Relaxed crystal structures

NaTi2Cd2C (P-3m1), relaxed in r2SCAN:
{"group": "P-3m1", "cell": {"a": 3.115, "c": 12.685}, "sites": [["C", "1a", 0, 0, 0], ["Na", "1b", 0, 0, 0.5], ["Ti", "2d", "1/3", "2/3", 0.0881], ["Cd", "2d", "1/3", "2/3", 0.7202]]}

NaZr2Cd2C (P-3m1), relaxed in r2SCAN:
{"group": "P-3m1", "cell": {"a": 3.33, "c": 12.977}, "sites": [["C", "1a", 0, 0, 0], ["Na", "1b", 0, 0, 0.5], ["Zr", "2d", "1/3", "2/3", 0.0965], ["Cd", "2d", "1/3", "2/3", 0.7105]]}

NaMg2Zr2C (P-3m1), relaxed in r2SCAN:
{"group": "P-3m1", "cell": {"a": 3.331, "c": 13.647}, "sites": [["C", "1a", 0, 0, 0], ["Na", "1b", 0, 0, 0.5], ["Zr", "2d", "1/3", "2/3", 0.0915], ["Mg", "2d", "1/3", "2/3", 0.7146]]}

NaMg2Hf2C (P-3m1), relaxed in r2SCAN:
{"group": "P-3m1", "cell": {"a": 3.282, "c": 13.538}, "sites": [["C", "1a", 0, 0, 0], ["Na", "1b", 0, 0, 0.5], ["Hf", "2d", "1/3", "2/3", 0.0913], ["Mg", "2d", "1/3", "2/3", 0.716]]}
